Relaxed structures: In0.4375Ga0.5625Sb/In0.4375Al0.5625Sb on GaSb(001)

Each layer is strained to the substrate's lattice, and an alloy is one quasirandom cell.

A superlattice of the two layers (Al14Ga14In20Sb48), relaxed in r2SCAN:
96
Lattice="8.6394 0 0 0 8.6394 0 0 0 38.976" pbc="T T T"
Ga 4.356 4.349 0.825
In 8.61 4.357 0.813
In 8.611 8.602 0.813
Ga 4.359 8.603 0.873
Sb 2.259 4.396 2.396
Sb 2.238 8.554 2.43
Sb 6.385 4.334 2.496
Sb 6.411 8.627 2.534
Ga 6.426 2.178 4.041
Ga 2.21 6.458 4.025
In 2.198 2.17 4.063
Ga 6.441 6.463 4.053
Sb 0.009 6.406 5.511
Sb 8.527 2.252 5.621
Sb 4.322 6.476 5.63
Sb 4.421 2.155 5.741
Ga 4.347 4.352 7.206
Ga 8.593 4.368 7.195
Ga 4.364 8.599 7.212
In 8.606 8.613 7.221
Sb 2.16 4.323 8.676
Sb 2.271 0.005 8.776
Sb 6.458 4.418 8.794
Sb 6.377 8.54 8.893
In 2.235 2.194 10.478
In 6.421 2.188 10.485
In 2.215 6.453 10.475
Ga 6.411 6.451 10.477
Sb 8.534 6.472 12.006
Sb 0.011 2.164 12.124
Sb 4.416 6.454 12.208
Sb 4.327 2.176 12.329
Ga 4.362 4.354 13.819
In 8.606 4.359 13.81
Ga 4.363 8.598 13.786
In 8.607 8.597 13.794
Sb 2.263 4.425 15.389
Sb 2.267 8.527 15.369
Sb 6.38 0.002 15.481
Sb 6.382 4.315 15.501
In 2.224 2.151 16.996
Ga 6.397 2.153 17.034
Ga 2.238 6.482 17.021
Ga 6.417 6.483 17.009
Sb 8.636 6.483 18.432
Sb 8.549 2.158 18.533
Sb 4.341 6.489 18.656
Sb 4.394 2.147 18.758
Al 4.351 4.347 20.239
In 8.603 4.356 20.233
In 8.604 8.606 20.233
Al 4.353 8.608 20.279
Sb 2.248 4.398 21.828
Sb 6.384 4.336 21.93
Sb 2.23 8.561 21.858
Sb 6.406 8.625 21.961
In 2.197 2.172 23.505
Al 6.439 2.174 23.482
Al 2.197 6.466 23.476
Al 6.444 6.468 23.504
Sb 0.006 6.398 24.987
Sb 8.539 2.245 25.085
Sb 4.314 6.479 25.096
Sb 4.422 2.158 25.195
Al 4.344 4.349 26.691
Al 8.606 4.354 26.687
Al 4.349 8.609 26.693
In 8.607 8.611 26.698
Sb 2.163 4.324 28.189
Sb 2.255 0.003 28.279
Sb 6.466 4.418 28.287
Sb 6.379 8.546 28.378
In 2.216 2.191 29.986
In 6.431 2.186 29.98
In 2.209 6.456 29.99
Al 6.431 6.456 29.984
Sb 8.545 6.472 31.548
Sb 0.003 2.167 31.649
Sb 4.419 6.459 31.714
Sb 4.325 2.176 31.814
Al 4.35 4.348 33.327
Al 4.35 8.609 33.295
In 8.606 8.606 33.332
In 8.605 4.353 33.351
Sb 2.262 4.421 34.935
Sb 2.265 8.538 34.912
Sb 6.368 0.006 35.013
Sb 6.37 4.312 35.036
In 2.231 2.153 36.558
Al 6.402 2.152 36.59
Al 2.238 6.487 36.581
Al 6.418 6.486 36.558
Sb 8.634 6.483 37.989
Sb 8.559 2.157 38.095
Sb 4.347 6.49 38.233
Sb 4.394 2.145 38.335
